Relaxed structures: P-3m1 PdTe2(0001) on P-3m1 CaMg2N2(10-11)

5 cells of PdTe2(0001) on 3 of CaMg2N2(10-11), with [1-100] along [2-1-1-3]; the film is strained by +4.5% and −3.9% in the plane and +0.2% along its normal. The learned potential PET-MAD placed the film on the substrate, for up to three pairs of terminations. DFT then relaxed up to 6 Å on each side of the interface, with the rest of the substrate held and the rest of the film rigid, and the same atoms of each slab alone.

The interface (21 Ca, 42 Mg, 42 N, 15 Pd and 30 Te atoms), relaxed in r2SCAN+rVV10:
150
Lattice="1.7616 6.768 0 -10.5694 0 0 0 0 48" pbc="T T F"
Mg -7.05 2.345 7.408
Mg -3.527 2.345 7.408
Mg -0.004 2.345 7.408
N -8.81 3.3 7.944
N -5.287 3.3 7.944
N -1.764 3.3 7.944
Ca -7.042 5.347 8.046
Ca -3.519 5.347 8.046
Ca 0.004 5.347 8.046
N -7.049 0.382 8.379
N -3.526 0.382 8.379
N -0.003 0.382 8.379
Mg -8.812 1.321 9.037
Mg -5.288 1.321 9.037
Mg -1.765 1.321 9.037
Mg -8.808 3.795 9.992
Mg -5.285 3.795 9.992
Mg -1.762 3.795 9.992
N -7.046 4.746 10.659
N -3.523 4.746 10.659
N 0 4.746 10.659
Ca -8.809 6.635 10.861
Ca -5.285 6.635 10.861
Ca -1.762 6.635 10.861
N -8.808 1.786 11.073
N -5.285 1.786 11.073
N -1.762 1.786 11.073
Mg -7.047 2.745 11.692
Mg -3.524 2.745 11.692
Mg 0 2.745 11.692
Mg -7.046 5.176 12.738
Mg -3.523 5.176 12.738
Mg 0 5.176 12.738
N -8.808 6.132 13.395
N -5.285 6.132 13.395
N -1.762 6.132 13.395
Ca -8.808 1.266 13.574
Ca -5.285 1.266 13.574
Ca -1.762 1.266 13.574
N -7.046 3.167 13.753
N -3.523 3.167 13.753
N 0 3.167 13.753
Mg -8.808 4.124 14.409
Mg -5.285 4.124 14.409
Mg -1.762 4.124 14.409
Mg -8.808 6.551 15.462
Mg -5.285 6.551 15.462
Mg -1.762 6.551 15.462
N -8.808 0.74 16.118
N -5.285 0.74 16.118
N -1.762 0.74 16.118
Ca -7.046 2.641 16.297
Ca -3.523 2.641 16.297
Ca 0 2.641 16.297
N -8.808 4.543 16.476
N -5.285 4.543 16.476
N -1.762 4.543 16.476
Mg -7.046 5.5 17.132
Mg -3.523 5.5 17.132
Mg 0 5.5 17.132
Mg -8.808 1.159 18.185
Mg -5.285 1.159 18.185
Mg -1.762 1.159 18.185
N -7.046 2.115 18.841
N -3.523 2.115 18.841
N 0 2.115 18.841
Ca -8.808 4.017 19.021
Ca -5.285 4.017 19.021
Ca -1.762 4.017 19.021
N -7.046 5.918 19.2
N -3.523 5.918 19.2
N 0 5.918 19.2
Mg -7.046 0.107 19.856
Mg -3.523 0.107 19.856
Mg 0 0.107 19.856
Mg -7.042 2.534 20.918
Mg -3.532 2.536 20.902
Mg 0.011 2.527 20.924
N -5.285 3.51 21.499
N -1.761 3.496 21.5
N -8.804 3.461 21.6
Ca -3.524 5.43 21.715
Ca -0.01 5.407 21.734
Ca -7.035 5.431 21.75
N -7.048 0.528 21.936
N -3.525 0.515 21.924
N 0.016 0.524 21.96
Mg -5.289 1.443 22.613
Mg -8.783 1.454 22.632
Mg -1.77 1.458 22.578
Mg -5.261 3.943 23.513
Mg -1.802 3.937 23.519
Mg -8.807 4 23.61
N -7.028 4.933 24.191
N -3.526 4.907 24.178
N -0.027 4.911 24.183
N -5.289 2.018 24.602
N -1.771 1.991 24.583
Ca -1.734 6.683 24.604
Ca 1.705 6.719 24.617
Ca -5.165 6.591 24.739
N -8.837 2.094 24.779
Mg -3.538 2.958 25.254
Mg -6.918 3.089 25.293
Mg -0.141 3.084 25.288
Te -8.695 1.568 26.963
Te -5.729 4.426 27.641
Te -4.649 0.361 27.666
Te -1.851 3.201 27.731
Te 0.882 5.867 27.681
Pd -8.078 4.054 28.893
Pd -5.219 6.724 28.929
Pd -0.33 1.373 29.004
Pd -4.185 2.674 29.03
Pd -1.347 5.416 29.125
Te -6.568 2.248 30.209
Te -7.493 6.442 30.243
Te 0.319 3.6 30.351
Te -3.604 4.89 30.448
Te -2.643 0.937 30.47
Te -4.862 0.49 32.757
Te -8.738 1.843 32.757
Te -2.044 3.197 32.757
Te -5.919 4.551 32.757
Te 0.775 5.904 32.757
Pd -7.15 0.075 34.127
Pd -0.456 1.429 34.127
Pd -4.331 2.782 34.127
Pd -8.207 4.136 34.127
Pd -1.513 5.49 34.127
Te -2.743 1.015 35.496
Te -6.618 2.368 35.496
Te 0.076 3.722 35.496
Te -3.8 5.076 35.496
Te -7.675 6.429 35.496
Te -5.044 0.589 37.934
Te -8.919 1.942 37.934
Te -2.225 3.296 37.934
Te -6.101 4.649 37.934
Te 0.593 6.003 37.934
Pd -7.335 0.174 39.278
Pd -0.641 1.527 39.278
Pd -4.517 2.881 39.278
Pd -8.392 4.234 39.278
Pd -1.698 5.588 39.278
Te -2.937 1.113 40.638
Te -6.813 2.466 40.638
Te -0.119 3.82 40.638
Te -3.994 5.173 40.638
Te -7.87 6.527 40.638

The strained slab of P-3m1 PdTe2(0001) alone (15 Pd and 30 Te atoms), relaxed in r2SCAN+rVV10:
45
Lattice="1.7616 6.768 0 -10.5694 0 0 0 0 26.88" pbc="T T F"
Te -4.66 0.413 6.929
Te -8.54 1.768 6.928
Te -1.841 3.12 6.929
Te -5.717 4.474 6.927
Te 0.977 5.827 6.929
Pd -0.262 1.35 8.29
Pd -4.138 2.706 8.29
Pd -8.012 4.057 8.288
Pd -1.319 5.412 8.29
Pd -5.196 6.766 8.288
Te -2.553 0.934 9.633
Te -6.428 2.287 9.633
Te 0.267 3.641 9.633
Te -3.61 4.996 9.633
Te -7.485 6.347 9.633
Te -4.869 0.522 12.072
Te -8.745 1.875 12.072
Te -2.051 3.229 12.072
Te -5.926 4.583 12.072
Te 0.768 5.936 12.072
Pd -7.157 0.107 13.441
Pd -0.463 1.461 13.441
Pd -4.338 2.814 13.441
Pd -8.214 4.168 13.441
Pd -1.52 5.522 13.441
Te -2.75 1.047 14.81
Te -6.625 2.4 14.81
Te 0.069 3.754 14.81
Te -3.807 5.108 14.81
Te -7.682 6.461 14.81
Te -5.051 0.621 17.249
Te -8.926 1.974 17.249
Te -2.232 3.328 17.249
Te -6.108 4.681 17.249
Te 0.586 6.035 17.249
Pd -7.342 0.206 18.593
Pd -0.648 1.559 18.593
Pd -4.524 2.913 18.593
Pd -8.399 4.266 18.593
Pd -1.705 5.62 18.593
Te -2.944 1.145 19.953
Te -6.82 2.498 19.953
Te -0.126 3.852 19.953
Te -4.001 5.205 19.953
Te -7.877 6.559 19.953
